Relaxed structures: I41md NbP(001) on Pm-3m KZnF3(110)

6 cells of NbP(001) on 3 of KZnF3(110), with [010] along [1-11]; the film is strained by +4.8% and −1.2% in the plane and −1.5% along its normal. The learned potential PET-MAD placed the film on the substrate, for up to three pairs of terminations. DFT then relaxed up to 6 Å on each side of the interface, with the rest of the substrate held and the rest of the film rigid, and the same atoms of each slab alone.

The interface (63 F, 21 K, 30 Nb, 30 P and 21 Zn atoms), relaxed in r2SCAN+rVV10:
165
Lattice="4.0344 5.7055 0 -8.0688 5.7055 0 0 0 48" pbc="T T F"
F -6.051 4.292 7.441
F -2.017 4.292 7.441
F 2.018 4.292 7.441
K -4.035 5.515 8.517
K -0.001 5.515 8.517
K -4.035 11.221 8.517
F -0.003 2.564 8.599
F -4.037 8.27 8.599
F -0.003 8.27 8.599
Zn -2.019 2.871 8.657
Zn 2.015 2.871 8.657
Zn -2.019 8.576 8.657
F -6.052 6.984 9.851
F -2.017 6.984 9.851
F 2.017 6.984 9.851
F -2.02 4.135 10.2
F 2.014 4.135 10.2
F -2.02 9.84 10.2
F 0 0.022 11.447
Zn -6.052 5.703 11.442
F -4.034 5.727 11.447
Zn -2.018 5.703 11.442
F 0 5.727 11.447
Zn 2.017 5.703 11.442
K 0 2.811 11.473
K -4.035 8.517 11.473
K 0 8.517 11.473
F -2.017 1.426 12.878
F -6.052 4.279 12.878
F -2.017 4.279 12.878
F 2.017 4.279 12.878
F -6.052 7.132 12.878
F -2.017 7.132 12.878
K 0 0 14.304
F -4.034 2.853 14.304
Zn -2.017 2.853 14.304
F 0 2.853 14.304
Zn 2.017 2.853 14.304
K -4.034 5.705 14.304
K 0 5.706 14.304
F -4.034 8.558 14.304
Zn -2.017 8.558 14.304
F -2.017 1.426 15.73
F -6.052 4.279 15.73
F -2.017 4.279 15.73
F 2.017 4.279 15.73
F -6.052 7.132 15.73
F -2.017 7.132 15.73
F 0 0 17.157
K -4.034 2.853 17.157
K 0 2.853 17.157
Zn -6.052 5.705 17.157
F -4.034 5.705 17.157
Zn -2.017 5.706 17.157
F 0 5.706 17.157
Zn 2.017 5.706 17.157
K -4.034 8.558 17.157
F -2.017 1.426 18.583
F -6.052 4.279 18.583
F -2.017 4.279 18.583
F 2.017 4.279 18.583
F -6.052 7.132 18.583
F -2.017 7.132 18.583
K 0 0 20.009
F -4.034 2.853 20.009
Zn -2.017 2.853 20.009
F 0 2.853 20.009
Zn 2.017 2.853 20.009
K -4.034 5.705 20.009
K 0 5.706 20.009
F -4.034 8.558 20.009
Zn -2.017 8.558 20.009
F -2.017 1.426 21.436
F -6.052 4.279 21.436
F -2.017 4.279 21.436
F 2.017 4.279 21.436
F -6.052 7.132 21.436
F -2.017 7.132 21.436
K -0.04 2.839 22.796
Zn -2.011 5.731 22.838
F 0.016 5.691 22.821
F -4.048 5.794 22.768
K -3.987 8.568 22.81
F 0.001 0.025 22.896
K -3.984 2.82 22.878
Zn -6.037 5.693 22.885
Zn 2.007 5.707 22.928
F -2.107 4.223 24.039
F 2.075 4.104 24.185
F -6.019 7.222 24.229
F -5.95 4.282 24.39
F -1.981 7.184 24.359
F 1.87 6.939 24.546
K -3.866 5.625 25.377
K -0.263 5.057 25.459
K -7.971 5.782 25.575
Zn -5.859 8.567 25.766
Zn -1.538 8.405 26.04
F 0.306 2.695 26.448
F -3.963 8.847 26.416
F -2.598 3.755 26.643
Zn 1.271 7.471 26.643
F 1.988 4.662 26.672
F -5.668 6.756 26.676
F -1.944 6.028 27.093
Nb -0.244 2.496 28.525
Nb -0.895 7.326 28.499
Nb -2.737 4.601 28.569
Nb 1.905 5.59 28.553
Nb -3.382 9.201 28.575
Nb -5.514 6.352 28.696
P -5.111 4.019 29.444
P -0.39 4.914 29.408
P -7.875 5.894 29.395
P -5.872 8.796 29.358
P -2.539 2.192 29.476
P -3.221 6.911 29.504
Nb -1.465 3.57 31.308
Nb -4.15 5.454 31.344
Nb 0.537 6.404 31.307
Nb -6.848 7.347 31.279
Nb -2.134 8.312 31.328
Nb -4.829 10.202 31.281
P -1.135 1.168 32.221
P 0.892 4.026 32.23
P -6.523 4.987 32.235
P -1.8 5.936 32.239
P -4.505 7.839 32.24
P -3.819 3.079 32.252
Nb -2.477 2.127 34.153
Nb -5.167 4.028 34.153
Nb -0.46 4.979 34.153
Nb -7.856 5.93 34.153
Nb -3.149 6.881 34.153
Nb -5.839 8.783 34.153
P -0.122 2.602 35.059
P -2.812 4.503 35.059
P 1.895 5.454 35.059
P -5.501 6.405 35.059
P -0.795 7.356 35.059
P -3.484 9.258 35.059
Nb -1.128 1.175 36.916
Nb -3.818 3.077 36.916
Nb 0.889 4.028 36.916
Nb -6.507 4.979 36.916
Nb -1.801 5.93 36.916
Nb -4.49 7.832 36.916
P -1.464 3.554 37.869
P -4.154 5.455 37.869
P 0.553 6.406 37.869
P -6.844 7.357 37.869
P -2.137 8.308 37.869
P -4.826 10.21 37.869
Nb -0.118 2.601 39.817
Nb -2.807 4.503 39.817
Nb 1.899 5.454 39.817
Nb -5.497 6.405 39.817
Nb -0.79 7.356 39.817
Nb -3.48 9.257 39.817
P -2.473 2.125 40.653
P -5.163 4.027 40.653
P -0.456 4.978 40.653
P -7.853 5.929 40.653
P -3.146 6.88 40.653
P -5.835 8.781 40.653

The strained slab of I41md NbP(001) alone (30 Nb and 30 P atoms), relaxed in r2SCAN+rVV10:
60
Lattice="4.0344 5.7055 0 -8.0688 5.7055 0 0 0 25.6" pbc="T T F"
Nb -2.756 4.525 6.692
Nb -0.739 7.378 6.692
Nb -0.173 2.699 6.82
Nb 1.844 5.551 6.82
Nb -5.427 6.414 6.863
Nb -3.41 9.267 6.863
P -7.845 5.984 7.304
P -5.828 8.837 7.304
P -5.077 4.027 7.498
P -3.06 6.88 7.498
P -2.494 2.2 7.567
P -0.477 5.053 7.567
Nb -6.819 7.399 9.331
Nb -4.802 10.251 9.331
Nb -1.447 3.6 9.434
Nb -4.117 5.488 9.406
Nb 0.57 6.453 9.434
Nb -2.1 8.341 9.406
P -1.089 1.207 10.318
P -3.797 3.122 10.344
P 0.929 4.059 10.318
P -6.492 5.027 10.313
P -1.78 5.975 10.344
P -4.474 7.88 10.313
Nb -2.448 2.168 12.239
Nb -5.137 4.07 12.239
Nb -0.431 5.021 12.239
Nb -7.827 5.971 12.239
Nb -3.12 6.922 12.239
Nb -5.81 8.824 12.239
P -0.093 2.643 13.145
P -2.783 4.545 13.145
P 1.924 5.496 13.145
P -5.472 6.447 13.145
P -0.765 7.398 13.145
P -3.455 9.299 13.145
Nb -1.099 1.217 15.002
Nb -3.789 3.118 15.002
Nb 0.918 4.069 15.002
Nb -6.478 5.02 15.002
Nb -1.771 5.971 15.002
Nb -4.461 7.873 15.002
P -1.435 3.595 15.955
P -4.125 5.497 15.955
P 0.582 6.447 15.955
P -6.814 7.398 15.955
P -2.108 8.349 15.955
P -4.797 10.251 15.955
Nb -0.089 2.642 17.903
Nb -2.778 4.544 17.903
Nb 1.929 5.495 17.903
Nb -5.468 6.446 17.903
Nb -0.761 7.397 17.903
Nb -3.451 9.299 17.903
P -2.444 2.166 18.738
P -5.134 4.068 18.738
P -0.427 5.019 18.738
P -7.823 5.97 18.738
P -3.117 6.921 18.738
P -5.806 8.822 18.738
